Relaxed structures from a DFT study of interstitial H at the inversion domain boundary of the type IDB* on (10-10) in AlN (P63mc)

They can include metastable forms and reference structures, such as a clean host or a free molecule. Learned potentials proposed many of the starting structures, and made any amorphous part.

A guest at one site (Al168HN168, charge +1), relaxed in r2SCAN:
337
Lattice="9.3213 0 0 0 9.9579 0 0 0 37.7299" pbc="T T T"
N 3.136 3.034 0.844
Al 3.131 9.89 0.844
Al 9.316 9.896 0.849
N 0.026 3.03 0.883
N 6.23 3.034 0.866
Al 0.009 4.946 0.851
Al 3.122 4.941 0.852
Al 6.225 4.936 0.856
N 0.003 8.004 0.863
N 3.118 8.003 0.86
N 6.221 8.009 0.866
Al 6.222 9.907 0.854
Al 1.611 2.364 1.625
Al 4.68 2.44 1.744
Al 1.56 7.433 1.744
N 1.566 0.514 1.755
N 4.667 0.544 1.758
N 7.776 0.539 1.764
Al 7.77 2.431 1.754
N 1.566 5.528 1.765
N 4.67 5.522 1.763
N 7.78 5.516 1.767
Al 4.67 7.423 1.756
Al 7.771 7.419 1.757
H 0.625 3.372 2.981
N 4.635 3.043 3.545
N 1.463 3.077 3.509
N 7.78 3.034 3.563
Al 4.67 4.949 3.553
Al 7.764 4.951 3.564
Al 1.582 5.095 3.579
N 1.553 7.997 3.557
N 4.66 8.024 3.555
N 7.762 8.011 3.556
Al 1.544 9.894 3.555
Al 4.657 9.923 3.55
Al 7.752 9.904 3.554
N 3.082 0.57 4.438
N 6.206 0.556 4.45
N 9.314 0.522 4.463
Al 3.122 2.445 4.458
Al 6.198 2.45 4.452
N 0.001 5.535 4.461
N 3.13 5.542 4.468
N 6.214 5.527 4.455
Al 3.12 7.446 4.462
Al 6.209 7.428 4.455
Al 9.307 7.438 4.463
Al 9.232 2.375 4.556
N 3.078 3.055 6.22
N 6.2 3.052 6.238
N 3.1 8.038 6.245
N 6.206 8.031 6.244
N 9.305 3.052 6.271
Al 3.103 4.949 6.275
Al 6.206 4.944 6.266
Al 9.313 4.948 6.274
N 9.313 8.022 6.253
Al 3.093 9.926 6.265
Al 6.203 9.921 6.262
Al 9.31 9.902 6.286
N 1.542 0.55 7.121
N 4.647 0.555 7.111
N 7.756 0.551 7.12
Al 1.542 2.466 7.138
Al 4.646 2.471 7.119
Al 7.741 2.47 7.145
N 1.548 5.525 7.122
N 4.654 5.525 7.123
N 7.758 5.523 7.123
Al 1.549 7.445 7.128
Al 4.654 7.449 7.127
Al 7.755 7.443 7.129
Al 1.545 0.645 9.017
Al 4.65 0.648 9.008
Al 7.757 0.644 9.017
N 1.546 2.568 8.999
N 4.648 2.571 8.987
N 7.755 2.566 9.004
Al 1.546 5.627 9.017
Al 4.653 5.627 9.016
Al 7.759 5.626 9.016
N 1.546 7.547 8.995
N 4.652 7.547 8.994
N 7.759 7.546 8.996
N 3.1 0.061 9.868
N 6.202 0.061 9.867
N 9.312 0.059 9.869
Al 3.099 3.151 9.874
Al 6.201 3.151 9.874
Al 9.312 3.15 9.875
N 3.099 5.04 9.87
N 6.205 5.039 9.871
N 9.313 5.039 9.869
Al 3.1 8.129 9.872
Al 6.205 8.129 9.872
Al 9.313 8.127 9.872
Al 3.1 0.658 11.677
Al 6.205 0.658 11.677
Al 9.314 0.658 11.678
N 3.1 2.555 11.66
N 6.204 2.555 11.66
N 9.314 2.555 11.661
Al 3.1 5.638 11.678
Al 6.207 5.638 11.678
Al 9.314 5.637 11.678
N 3.1 7.535 11.66
N 6.207 7.535 11.66
N 9.314 7.534 11.66
N 1.546 0.064 12.556
N 4.653 0.064 12.557
N 7.76 0.065 12.556
Al 1.547 3.142 12.566
Al 4.653 3.143 12.567
Al 7.759 3.142 12.565
N 1.546 5.043 12.557
N 4.653 5.044 12.558
N 7.76 5.043 12.557
Al 1.547 8.121 12.565
Al 4.654 8.122 12.566
Al 7.761 8.121 12.565
Al 1.548 0.653 14.36
Al 4.655 0.653 14.361
Al 7.762 0.653 14.36
N 1.548 2.552 14.351
N 4.655 2.552 14.352
N 7.762 2.552 14.351
Al 1.548 5.632 14.361
Al 4.655 5.632 14.361
Al 7.762 5.632 14.361
N 1.548 7.531 14.351
N 4.655 7.531 14.351
N 7.762 7.531 14.351
N 3.101 0.062 15.247
N 6.209 0.062 15.247
N 9.316 0.062 15.247
N 3.101 5.041 15.247
N 6.209 5.041 15.247
N 9.316 5.041 15.247
Al 3.102 3.141 15.255
Al 6.209 3.141 15.255
Al 9.316 3.141 15.254
Al 3.102 8.12 15.255
Al 6.209 8.12 15.254
Al 9.316 8.12 15.254
Al 3.103 0.651 17.047
Al 6.21 0.651 17.047
Al 9.317 0.651 17.047
N 3.103 2.551 17.042
N 6.211 2.551 17.042
N 9.318 2.551 17.041
Al 3.103 5.63 17.047
Al 6.21 5.63 17.047
Al 9.317 5.63 17.047
N 3.103 7.53 17.041
N 6.211 7.53 17.041
N 9.318 7.53 17.041
N 1.55 0.061 17.937
N 4.657 0.061 17.938
N 7.764 0.061 17.937
Al 1.55 3.14 17.942
Al 4.657 3.14 17.942
Al 7.764 3.14 17.942
N 1.55 5.04 17.938
N 4.657 5.04 17.938
N 7.764 5.04 17.938
Al 1.55 8.119 17.942
Al 4.657 8.119 17.942
Al 7.764 8.119 17.942
Al 1.551 0.65 19.735
Al 4.659 0.65 19.735
Al 7.766 0.65 19.735
N 1.552 2.55 19.732
N 4.659 2.55 19.732
N 7.766 2.55 19.732
Al 1.551 5.629 19.735
Al 4.659 5.629 19.735
Al 7.766 5.629 19.735
N 1.552 7.529 19.732
N 4.659 7.529 19.732
N 7.766 7.529 19.732
N 3.105 0.061 20.628
N 6.212 0.061 20.628
N 9.319 0.061 20.628
Al 3.105 3.14 20.629
Al 6.213 3.14 20.629
Al 9.32 3.14 20.629
N 3.105 5.04 20.628
N 6.212 5.04 20.628
N 9.319 5.04 20.628
Al 3.105 8.119 20.629
Al 6.213 8.119 20.629
Al 9.32 8.119 20.629
Al 0 0.65 22.423
Al 3.107 0.65 22.423
Al 6.214 0.65 22.423
N 0 2.551 22.422
N 3.107 2.551 22.422
N 6.214 2.551 22.422
Al 0 5.629 22.423
Al 3.107 5.629 22.423
Al 6.214 5.629 22.423
N 0 7.53 22.422
N 3.107 7.53 22.422
N 6.214 7.53 22.422
N 1.554 0.062 23.318
N 4.661 0.062 23.318
N 7.768 0.062 23.318
Al 1.554 3.144 23.312
Al 4.661 3.144 23.312
Al 7.768 3.144 23.312
N 1.554 5.041 23.318
N 4.661 5.041 23.318
N 7.768 5.041 23.318
Al 1.554 8.123 23.312
Al 4.661 8.123 23.312
Al 7.768 8.123 23.312
Al 1.555 0.656 25.116
Al 4.662 0.656 25.116
Al 7.769 0.656 25.116
N 1.556 2.546 25.109
N 4.663 2.546 25.11
N 7.77 2.546 25.109
Al 1.555 5.635 25.116
Al 4.662 5.635 25.116
Al 7.769 5.635 25.116
N 1.556 7.525 25.109
N 4.663 7.525 25.11
N 7.77 7.525 25.11
N 0.002 0.073 25.983
N 3.109 0.073 25.983
N 6.216 0.073 25.983
Al 0.002 3.132 25.973
Al 3.109 3.132 25.973
Al 6.216 3.132 25.973
N 0.002 5.052 25.983
N 3.109 5.052 25.983
N 6.216 5.052 25.983
Al 0.002 8.111 25.973
Al 3.109 8.111 25.973
Al 6.216 8.111 25.973
N 0.005 3.035 27.858
N 3.112 3.035 27.858
N 6.219 3.035 27.858
Al 0.004 4.955 27.857
Al 3.111 4.955 27.858
Al 6.218 4.955 27.857
N 0.005 8.014 27.858
N 3.111 8.014 27.858
N 6.219 8.014 27.858
Al 0.004 9.934 27.857
Al 3.111 9.934 27.858
Al 6.218 9.934 27.858
N 1.558 0.561 28.732
N 4.665 0.561 28.732
N 7.772 0.561 28.732
Al 1.558 2.451 28.715
Al 4.665 2.451 28.715
Al 7.773 2.451 28.714
N 1.558 5.54 28.732
N 4.665 5.54 28.732
N 7.772 5.54 28.731
Al 1.558 7.43 28.715
Al 4.665 7.43 28.715
Al 7.772 7.43 28.714
N 1.56 3.042 30.523
N 4.667 3.042 30.523
N 7.775 3.042 30.522
Al 1.559 4.939 30.519
Al 4.667 4.939 30.519
Al 7.774 4.939 30.519
N 1.56 8.021 30.523
N 4.667 8.021 30.523
N 7.774 8.021 30.523
Al 1.559 9.918 30.519
Al 4.667 9.918 30.519
Al 7.774 9.918 30.519
N 0.006 0.552 31.42
N 3.113 0.552 31.419
N 6.221 0.552 31.419
Al 0.006 2.453 31.407
Al 3.114 2.452 31.407
Al 6.222 2.453 31.406
N 0.006 5.531 31.419
N 3.113 5.531 31.419
N 6.221 5.531 31.419
Al 0.006 7.431 31.408
Al 3.113 7.431 31.408
Al 6.221 7.432 31.407
N 0.008 3.039 33.214
N 3.115 3.039 33.214
N 6.225 3.04 33.212
Al 0.008 4.939 33.203
Al 3.115 4.939 33.202
Al 6.223 4.939 33.202
N 0.007 8.018 33.214
N 3.114 8.018 33.214
N 6.222 8.018 33.213
Al 0.007 9.917 33.203
Al 3.115 9.917 33.203
Al 6.222 9.917 33.202
N 1.561 0.548 34.111
N 4.669 0.548 34.109
N 7.776 0.549 34.111
Al 1.561 2.447 34.095
Al 4.672 2.448 34.091
Al 7.776 2.448 34.096
N 1.561 5.527 34.11
N 4.669 5.528 34.109
N 7.776 5.527 34.111
Al 1.561 7.427 34.097
Al 4.669 7.427 34.096
Al 7.775 7.427 34.097
N 1.564 3.033 35.905
N 4.679 3.037 35.897
N 7.778 3.037 35.906
Al 1.564 4.935 35.889
Al 4.673 4.937 35.89
Al 7.775 4.937 35.891
N 1.561 8.013 35.904
N 4.67 8.013 35.903
N 7.776 8.014 35.904
Al 1.562 9.912 35.891
Al 4.672 9.911 35.888
Al 7.775 9.913 35.891
N 0.008 0.547 36.804
N 3.117 0.544 36.799
N 6.223 0.544 36.802
Al 0.006 2.445 36.781
Al 3.13 2.442 36.763
Al 6.226 2.443 36.787
N 0.01 5.52 36.801
N 3.116 5.521 36.799
N 6.224 5.523 36.803
Al 0.007 7.421 36.785
Al 3.117 7.42 36.783
Al 6.222 7.423 36.79

A guest at one site (Al168HN168, charge +1), relaxed in r2SCAN:
337
Lattice="9.3213 0 0 0 9.9579 0 0 0 37.7299" pbc="T T T"
Al 3.117 4.95 0.847
Al 9.311 4.95 0.847
N 0.006 3.046 0.89
N 3.101 3.046 0.89
N 6.214 3.043 0.859
Al 6.214 4.944 0.851
N 3.108 8.028 0.865
N 6.214 8.018 0.863
N 9.32 8.028 0.865
Al 3.112 9.925 0.861
Al 6.214 9.915 0.851
Al 9.316 9.925 0.861
Al 1.553 2.447 1.727
Al 4.672 2.444 1.747
Al 7.756 2.444 1.747
N 1.553 5.542 1.732
Al 1.553 7.447 1.735
N 4.664 0.549 1.764
N 7.764 0.549 1.764
N 1.553 0.571 1.79
N 4.66 5.527 1.76
N 7.768 5.527 1.76
Al 4.663 7.427 1.751
Al 7.765 7.427 1.751
N 4.676 3.035 3.544
N 7.752 3.035 3.544
Al 4.665 4.943 3.55
Al 7.763 4.943 3.55
Al 1.553 5.101 3.515
Al 4.676 9.893 3.546
Al 7.752 9.893 3.546
N 1.553 7.993 3.552
N 4.666 8.004 3.552
N 7.762 8.004 3.552
Al 1.553 9.89 3.563
N 1.553 3.074 3.658
Al 6.214 2.438 4.45
N 3.108 5.529 4.447
N 9.32 5.529 4.447
N 3.115 0.513 4.451
N 6.214 0.543 4.452
N 9.313 0.513 4.451
Al 3.23 2.364 4.47
Al 9.198 2.364 4.47
N 6.214 5.517 4.452
Al 3.12 7.432 4.455
Al 6.214 7.413 4.453
Al 9.308 7.432 4.455
H 1.553 3.407 4.636
N 0.004 3.037 6.218
N 3.103 3.037 6.218
N 6.214 3.039 6.237
N 3.108 8.012 6.246
N 6.214 8.018 6.242
N 9.32 8.012 6.246
Al 3.113 4.941 6.261
Al 6.214 4.931 6.259
Al 9.315 4.941 6.261
Al 3.11 9.895 6.275
Al 6.214 9.908 6.261
Al 9.319 9.895 6.275
N 1.553 0.533 7.115
N 4.66 0.541 7.115
N 7.769 0.541 7.115
Al 1.553 2.445 7.125
Al 4.665 2.46 7.128
Al 7.763 2.46 7.128
N 1.553 5.505 7.114
N 4.662 5.51 7.118
N 7.766 5.51 7.118
Al 1.553 7.428 7.122
Al 4.665 7.432 7.124
Al 7.764 7.432 7.124
Al 1.553 0.632 9.012
Al 4.66 0.636 9.01
Al 7.768 0.636 9.01
N 1.553 2.556 8.987
N 4.659 2.559 8.99
N 7.769 2.559 8.99
Al 1.553 5.612 9.01
Al 4.661 5.614 9.012
Al 7.767 5.614 9.012
N 1.553 7.532 8.989
N 4.661 7.534 8.991
N 7.767 7.534 8.991
N 0 0.049 9.864
N 3.107 0.049 9.865
N 6.214 0.051 9.864
Al 0 3.14 9.869
Al 3.106 3.14 9.869
Al 6.214 3.14 9.869
N 0 5.028 9.866
N 3.107 5.028 9.866
N 6.214 5.029 9.867
Al 0 8.116 9.867
Al 3.107 8.116 9.867
Al 6.214 8.118 9.868
Al 0 0.648 11.674
Al 3.107 0.648 11.674
Al 6.214 0.648 11.674
N 0 2.545 11.656
N 3.106 2.545 11.656
N 6.214 2.545 11.656
Al 0 5.628 11.675
Al 3.107 5.628 11.675
Al 6.214 5.628 11.675
N 0 7.525 11.656
N 3.107 7.525 11.656
N 6.214 7.525 11.656
N 1.553 0.055 12.553
N 4.66 0.056 12.553
N 7.768 0.056 12.553
Al 1.553 3.133 12.563
Al 4.66 3.134 12.562
Al 7.768 3.134 12.562
N 1.553 5.034 12.554
N 4.66 5.034 12.554
N 7.768 5.034 12.554
Al 1.553 8.112 12.562
Al 4.66 8.113 12.562
Al 7.768 8.113 12.562
N 1.553 2.545 14.348
N 4.66 2.545 14.348
N 7.768 2.545 14.348
N 1.553 7.524 14.348
N 4.66 7.524 14.348
N 7.768 7.524 14.348
Al 1.553 0.645 14.358
Al 4.66 0.645 14.358
Al 7.768 0.645 14.358
Al 1.553 5.625 14.358
Al 4.66 5.625 14.358
Al 7.768 5.625 14.358
N 0 0.056 15.245
N 3.107 0.056 15.245
N 6.214 0.056 15.245
N 0 5.034 15.245
N 3.107 5.034 15.245
N 6.214 5.035 15.245
Al 0 3.135 15.252
Al 3.107 3.135 15.252
Al 6.214 3.135 15.252
Al 0 8.114 15.252
Al 3.107 8.114 15.252
Al 6.214 8.114 15.252
Al 0 0.646 17.045
Al 3.107 0.646 17.045
Al 6.214 0.646 17.045
N 0 2.546 17.039
N 3.107 2.546 17.039
N 6.214 2.546 17.039
Al 0 5.625 17.045
Al 3.107 5.625 17.045
Al 6.214 5.625 17.045
N 0 7.525 17.039
N 3.107 7.525 17.039
N 6.214 7.525 17.039
N 1.553 0.057 17.936
N 4.66 0.057 17.936
N 7.768 0.057 17.936
Al 1.553 3.136 17.941
Al 4.66 3.136 17.941
Al 7.768 3.136 17.941
N 1.553 5.036 17.936
N 4.66 5.036 17.936
N 7.768 5.036 17.936
Al 1.553 8.115 17.941
Al 4.66 8.115 17.941
Al 7.768 8.115 17.941
Al 1.553 0.648 19.734
Al 4.66 0.648 19.734
Al 7.768 0.648 19.734
N 1.553 2.548 19.731
N 4.66 2.548 19.731
N 7.768 2.548 19.731
Al 1.553 5.627 19.734
Al 4.66 5.627 19.734
Al 7.768 5.627 19.734
N 1.553 7.527 19.731
N 4.66 7.527 19.731
N 7.768 7.527 19.731
N 0 0.059 20.627
N 3.107 0.059 20.627
N 6.214 0.059 20.627
Al 0 3.139 20.628
Al 3.107 3.139 20.628
Al 6.214 3.139 20.628
N 0 5.038 20.627
N 3.107 5.038 20.627
N 6.214 5.038 20.627
Al 0 8.117 20.628
Al 3.107 8.117 20.628
Al 6.214 8.117 20.628
Al 0 0.65 22.423
Al 3.107 0.65 22.423
Al 6.214 0.65 22.423
N 0 2.551 22.422
N 3.107 2.551 22.422
N 6.214 2.551 22.422
Al 0 5.629 22.423
Al 3.107 5.629 22.423
Al 6.214 5.629 22.423
N 0 7.53 22.422
N 3.107 7.53 22.422
N 6.214 7.53 22.422
N 1.553 0.063 23.318
N 4.66 0.063 23.318
N 7.768 0.063 23.318
Al 1.553 3.145 23.312
Al 4.66 3.145 23.312
Al 7.768 3.145 23.312
N 1.553 5.042 23.318
N 4.66 5.042 23.318
N 7.768 5.042 23.318
Al 1.553 8.123 23.312
Al 4.66 8.123 23.312
Al 7.768 8.123 23.312
Al 1.553 0.658 25.117
Al 4.661 0.658 25.117
Al 7.768 0.658 25.117
N 1.553 2.548 25.11
N 4.661 2.548 25.11
N 7.768 2.548 25.11
Al 1.553 5.637 25.116
Al 4.661 5.637 25.116
Al 7.768 5.637 25.116
N 1.553 7.527 25.11
N 4.661 7.527 25.11
N 7.768 7.527 25.11
N 0 0.076 25.983
N 3.107 0.076 25.983
N 6.214 0.076 25.984
Al 0 3.135 25.975
Al 3.107 3.135 25.975
Al 6.214 3.135 25.975
N 0 5.055 25.983
N 3.107 5.055 25.983
N 6.214 5.055 25.983
Al 0 8.114 25.975
Al 3.107 8.114 25.975
Al 6.214 8.114 25.975
N 0 3.039 27.86
N 3.107 3.039 27.86
N 6.214 3.039 27.86
Al 0 4.959 27.859
Al 3.107 4.959 27.859
Al 6.214 4.959 27.859
N 0 8.018 27.86
N 3.107 8.018 27.86
N 6.214 8.018 27.86
Al 0 9.938 27.859
Al 3.107 9.938 27.859
Al 6.214 9.938 27.859
N 1.553 0.566 28.733
N 4.661 0.566 28.734
N 7.768 0.566 28.734
Al 1.553 2.456 28.717
Al 4.661 2.456 28.718
Al 7.768 2.456 28.718
N 1.553 5.545 28.733
N 4.66 5.545 28.733
N 7.768 5.545 28.733
Al 1.553 7.435 28.717
Al 4.661 7.435 28.717
Al 7.768 7.435 28.717
N 1.553 3.049 30.526
N 4.661 3.049 30.526
N 7.768 3.049 30.526
Al 1.553 4.946 30.521
Al 4.66 4.946 30.521
Al 7.768 4.946 30.521
N 1.553 8.028 30.525
N 4.66 8.028 30.525
N 7.768 8.028 30.525
Al 1.553 9.925 30.522
Al 4.661 9.925 30.522
Al 7.768 9.925 30.522
N 0 0.56 31.422
N 3.107 0.56 31.422
N 6.214 0.56 31.423
Al 0 2.461 31.411
Al 3.107 2.461 31.411
Al 6.214 2.461 31.412
N 0 5.539 31.421
N 3.107 5.539 31.421
N 6.214 5.539 31.421
Al 0 7.44 31.41
Al 3.107 7.44 31.41
Al 6.214 7.44 31.41
N 0.001 3.049 33.218
N 3.106 3.049 33.218
N 6.214 3.048 33.219
Al 0 4.948 33.205
Al 3.107 4.948 33.205
Al 6.214 4.948 33.204
N 0 8.028 33.215
N 3.107 8.028 33.215
N 6.214 8.028 33.216
Al 0 9.927 33.206
Al 3.107 9.927 33.206
Al 6.214 9.927 33.207
N 1.553 0.559 34.116
N 4.659 0.559 34.114
N 7.769 0.559 34.114
Al 1.553 2.459 34.102
Al 4.659 2.458 34.102
Al 7.769 2.458 34.102
N 1.553 5.538 34.112
N 4.661 5.538 34.11
N 7.768 5.538 34.11
Al 1.553 7.438 34.099
Al 4.66 7.438 34.099
Al 7.768 7.438 34.099
N 1.553 3.048 35.913
N 4.658 3.047 35.911
N 7.77 3.047 35.911
Al 1.553 4.949 35.892
Al 4.662 4.948 35.891
Al 7.766 4.948 35.891
N 1.553 8.026 35.906
N 4.66 8.026 35.905
N 7.768 8.026 35.905
Al 1.553 9.926 35.897
Al 4.66 9.925 35.895
Al 7.768 9.925 35.895
N 0.002 0.56 36.811
N 3.105 0.56 36.811
N 6.214 0.555 36.802
Al 0.001 2.456 36.792
Al 3.106 2.456 36.792
Al 6.214 2.454 36.786
N 3.109 5.535 36.8
N 6.214 5.535 36.8
N 9.32 5.535 36.8
Al 3.108 7.437 36.787
Al 6.214 7.434 36.787
Al 9.32 7.437 36.787

A guest at one site (Al168HN168, charge +1), relaxed in r2SCAN:
337
Lattice="9.3213 0 0 0 9.9579 0 0 0 37.7299" pbc="T T T"
N 3.126 3.047 0.841
N 9.302 3.047 0.841
Al 3.122 4.948 0.843
Al 9.306 4.948 0.843
N 6.214 3.038 0.862
Al 6.214 4.94 0.852
N 0.004 8.014 0.868
N 3.102 8.014 0.868
N 6.214 8.017 0.866
Al 3.112 9.914 0.858
Al 6.214 9.916 0.855
Al 9.315 9.914 0.858
Al 1.553 2.462 1.593
Al 1.553 7.409 1.743
N 4.66 0.546 1.765
N 7.768 0.546 1.765
N 1.553 0.572 1.783
Al 4.668 2.441 1.75
Al 7.759 2.441 1.75
N 1.553 5.498 1.758
N 4.661 5.527 1.762
N 7.766 5.527 1.762
Al 4.662 7.428 1.756
Al 7.765 7.428 1.756
H 1.554 1.97 3.446
Al 1.553 4.989 3.549
N 1.553 2.988 3.566
N 4.671 3.04 3.551
N 7.757 3.04 3.551
Al 4.671 4.943 3.551
Al 7.757 4.943 3.551
N 1.553 7.97 3.555
N 4.656 8.01 3.559
N 7.772 8.01 3.559
Al 1.553 9.839 3.565
Al 4.662 9.91 3.555
Al 7.765 9.91 3.555
N 0.012 0.557 4.449
N 3.094 0.557 4.449
N 6.214 0.546 4.454
Al 3.209 2.447 4.523
Al 6.214 2.441 4.456
Al 9.219 2.446 4.523
N 0.004 5.494 4.452
N 3.102 5.494 4.452
N 6.214 5.528 4.455
Al 3.117 7.405 4.459
Al 6.214 7.426 4.456
Al 9.311 7.405 4.459
N 6.214 3.046 6.244
N 0 8.019 6.239
N 3.107 8.019 6.239
N 6.214 8.026 6.244
N 3.112 3.05 6.269
N 9.316 3.05 6.268
Al 3.108 4.941 6.279
Al 6.214 4.94 6.264
Al 9.319 4.941 6.279
Al 0.001 9.909 6.27
Al 3.106 9.909 6.27
Al 6.214 9.915 6.266
N 1.553 0.539 7.122
N 4.659 0.544 7.119
N 7.769 0.544 7.119
Al 1.553 2.456 7.139
Al 4.672 2.463 7.146
Al 7.756 2.463 7.146
N 1.553 5.521 7.122
N 4.662 5.523 7.12
N 7.766 5.523 7.12
Al 1.553 7.441 7.126
Al 4.663 7.443 7.126
Al 7.765 7.443 7.126
Al 1.553 0.637 9.018
Al 4.66 0.637 9.017
Al 7.768 0.637 9.017
N 1.553 2.559 9
N 4.662 2.559 9.005
N 7.765 2.559 9.005
Al 1.553 5.622 9.017
Al 4.661 5.622 9.015
Al 7.767 5.622 9.015
N 1.553 7.542 8.994
N 4.66 7.542 8.995
N 7.768 7.542 8.994
N 0 0.053 9.872
N 3.107 0.053 9.872
N 6.214 0.053 9.871
Al 0 3.144 9.877
Al 3.107 3.144 9.876
Al 6.214 3.145 9.881
N -0.001 5.034 9.869
N 3.107 5.034 9.869
N 6.214 5.034 9.87
Al 0 8.122 9.873
Al 3.107 8.122 9.873
Al 6.214 8.122 9.873
Al 0 0.653 11.68
Al 3.107 0.653 11.68
Al 6.214 0.653 11.679
N 6.214 2.55 11.666
N 0 2.55 11.663
N 3.107 2.55 11.663
Al -0.001 5.632 11.678
Al 3.107 5.632 11.678
Al 6.214 5.633 11.679
N 0 7.529 11.661
N 3.107 7.529 11.661
N 6.214 7.529 11.661
N 1.553 0.059 12.558
N 4.66 0.059 12.558
N 7.767 0.059 12.558
Al 1.553 3.138 12.568
Al 4.66 3.138 12.569
Al 7.768 3.138 12.569
N 1.553 5.039 12.557
N 4.66 5.039 12.558
N 7.767 5.039 12.558
Al 1.553 8.117 12.566
Al 4.66 8.117 12.566
Al 7.768 8.117 12.566
Al 1.553 0.649 14.362
Al 4.66 0.649 14.362
Al 7.767 0.649 14.362
N 1.553 2.549 14.353
N 4.66 2.549 14.353
N 7.768 2.549 14.353
Al 1.553 5.628 14.361
Al 4.66 5.628 14.361
Al 7.767 5.628 14.361
N 1.553 7.528 14.352
N 4.66 7.528 14.352
N 7.767 7.528 14.352
N 0 0.059 15.248
N 3.107 0.059 15.248
N 6.214 0.059 15.248
N 0 5.038 15.248
N 3.107 5.038 15.248
N 6.214 5.038 15.248
Al 0 3.138 15.256
Al 3.107 3.138 15.256
Al 6.214 3.138 15.256
Al 0 8.117 15.255
Al 3.107 8.117 15.255
Al 6.214 8.117 15.255
Al 0 0.649 17.048
Al 3.107 0.649 17.048
Al 6.214 0.649 17.048
N 0 2.549 17.043
N 3.107 2.549 17.043
N 6.214 2.549 17.043
Al 0 5.628 17.048
Al 3.107 5.628 17.048
Al 6.214 5.628 17.048
N 0 7.528 17.042
N 3.107 7.528 17.042
N 6.214 7.527 17.042
N 1.553 0.059 17.938
N 4.66 0.059 17.938
N 7.767 0.059 17.938
Al 1.553 3.139 17.943
Al 4.66 3.139 17.943
Al 7.767 3.139 17.943
N 1.553 5.038 17.938
N 4.66 5.038 17.938
N 7.767 5.038 17.938
Al 1.553 8.118 17.942
Al 4.66 8.118 17.942
Al 7.767 8.118 17.942
Al 1.553 0.65 19.735
Al 4.66 0.65 19.735
Al 7.767 0.65 19.735
N 1.553 2.55 19.732
N 4.66 2.55 19.732
N 7.767 2.55 19.732
Al 1.553 5.629 19.735
Al 4.66 5.629 19.735
Al 7.767 5.629 19.735
N 1.553 7.529 19.732
N 4.66 7.529 19.732
N 7.767 7.529 19.732
N 0 0.061 20.628
N 3.107 0.061 20.628
N 6.214 0.061 20.628
Al 0 3.14 20.629
Al 3.107 3.14 20.629
Al 6.214 3.14 20.629
N 0 5.04 20.628
N 3.107 5.04 20.628
N 6.214 5.04 20.628
Al 0 8.119 20.629
Al 3.107 8.119 20.629
Al 6.214 8.119 20.629
Al 0 0.651 22.423
Al 3.107 0.651 22.423
Al 6.214 0.651 22.423
N 0 2.552 22.422
N 3.107 2.552 22.422
N 6.214 2.552 22.422
Al 0 5.63 22.423
Al 3.107 5.63 22.423
Al 6.214 5.63 22.423
N 0 7.531 22.422
N 3.107 7.531 22.422
N 6.214 7.531 22.422
N 1.553 0.064 23.318
N 4.66 0.064 23.318
N 7.767 0.064 23.318
Al 1.553 3.146 23.311
Al 4.66 3.146 23.311
Al 7.767 3.146 23.311
N 1.553 5.043 23.318
N 4.66 5.043 23.318
N 7.767 5.043 23.318
Al 1.553 8.125 23.311
Al 4.66 8.124 23.311
Al 7.767 8.124 23.311
Al 1.553 0.658 25.115
Al 4.66 0.658 25.115
Al 7.767 0.658 25.115
N 1.553 2.548 25.109
N 4.66 2.548 25.109
N 7.767 2.548 25.109
Al 1.553 5.637 25.115
Al 4.66 5.637 25.115
Al 7.767 5.637 25.115
N 1.553 7.527 25.109
N 4.66 7.527 25.109
N 7.767 7.527 25.109
N 0 0.076 25.982
N 3.107 0.076 25.982
N 6.214 0.076 25.982
Al 0 3.135 25.973
Al 3.107 3.135 25.973
Al 6.214 3.135 25.973
N 0 5.055 25.981
N 3.107 5.055 25.981
N 6.214 5.055 25.981
Al 0 8.114 25.973
Al 3.107 8.114 25.973
Al 6.214 8.114 25.973
N 0 3.039 27.857
N 3.107 3.039 27.857
N 6.214 3.039 27.857
Al 0 4.959 27.856
Al 3.107 4.959 27.856
Al 6.214 4.959 27.856
N 0 8.018 27.858
N 3.107 8.018 27.858
N 6.214 8.018 27.858
Al 0 9.938 27.857
Al 3.107 9.938 27.857
Al 6.214 9.938 27.857
N 1.553 0.565 28.731
N 4.66 0.565 28.731
N 7.767 0.565 28.731
Al 1.553 2.455 28.713
Al 4.66 2.455 28.713
Al 7.768 2.455 28.713
N 1.553 5.544 28.73
N 4.66 5.544 28.73
N 7.768 5.544 28.73
Al 1.553 7.434 28.714
Al 4.66 7.434 28.714
Al 7.767 7.434 28.714
N 1.553 3.047 30.521
N 4.66 3.047 30.521
N 7.768 3.047 30.521
Al 1.553 4.944 30.518
Al 4.66 4.944 30.517
Al 7.768 4.944 30.517
N 1.553 8.026 30.523
N 4.66 8.026 30.522
N 7.768 8.026 30.522
Al 1.553 9.923 30.519
Al 4.66 9.923 30.519
Al 7.768 9.923 30.519
N 0 0.558 31.419
N 3.107 0.558 31.419
N 6.214 0.558 31.418
Al 0 2.458 31.405
Al 3.107 2.458 31.405
Al 6.214 2.458 31.403
N 0 5.537 31.417
N 3.107 5.537 31.417
N 6.214 5.537 31.416
Al 0 7.437 31.407
Al 3.107 7.437 31.407
Al 6.214 7.438 31.407
N -0.001 3.046 33.211
N 3.107 3.046 33.211
N 6.214 3.047 33.207
Al -0.001 4.946 33.2
Al 3.107 4.946 33.2
Al 6.214 4.946 33.199
N 0 8.025 33.213
N 3.107 8.025 33.213
N 6.214 8.025 33.213
Al 0 9.924 33.202
Al 3.107 9.924 33.202
Al 6.214 9.924 33.202
N 1.553 0.556 34.111
N 4.66 0.555 34.11
N 7.768 0.555 34.11
Al 1.553 2.455 34.091
Al 4.663 2.455 34.089
Al 7.765 2.455 34.089
N 1.553 5.534 34.107
N 4.661 5.536 34.106
N 7.767 5.536 34.106
Al 1.553 7.434 34.096
Al 4.661 7.435 34.096
Al 7.767 7.435 34.096
N 1.553 3.042 35.902
N 4.666 3.045 35.894
N 7.762 3.045 35.894
Al 1.553 4.945 35.888
Al 4.663 4.946 35.886
Al 7.765 4.946 35.886
N 1.553 8.022 35.903
N 4.661 8.022 35.904
N 7.767 8.022 35.904
Al 1.553 9.92 35.891
Al 4.662 9.92 35.892
Al 7.766 9.92 35.892
N 0.001 0.552 36.806
N 3.106 0.552 36.805
N 6.214 0.552 36.802
Al 3.119 2.45 36.761
Al 9.309 2.45 36.761
Al 6.214 2.451 36.785
N 3.107 5.534 36.796
N 6.214 5.531 36.8
N 9.32 5.534 36.796
Al -0.001 7.433 36.785
Al 3.107 7.433 36.785
Al 6.214 7.431 36.79
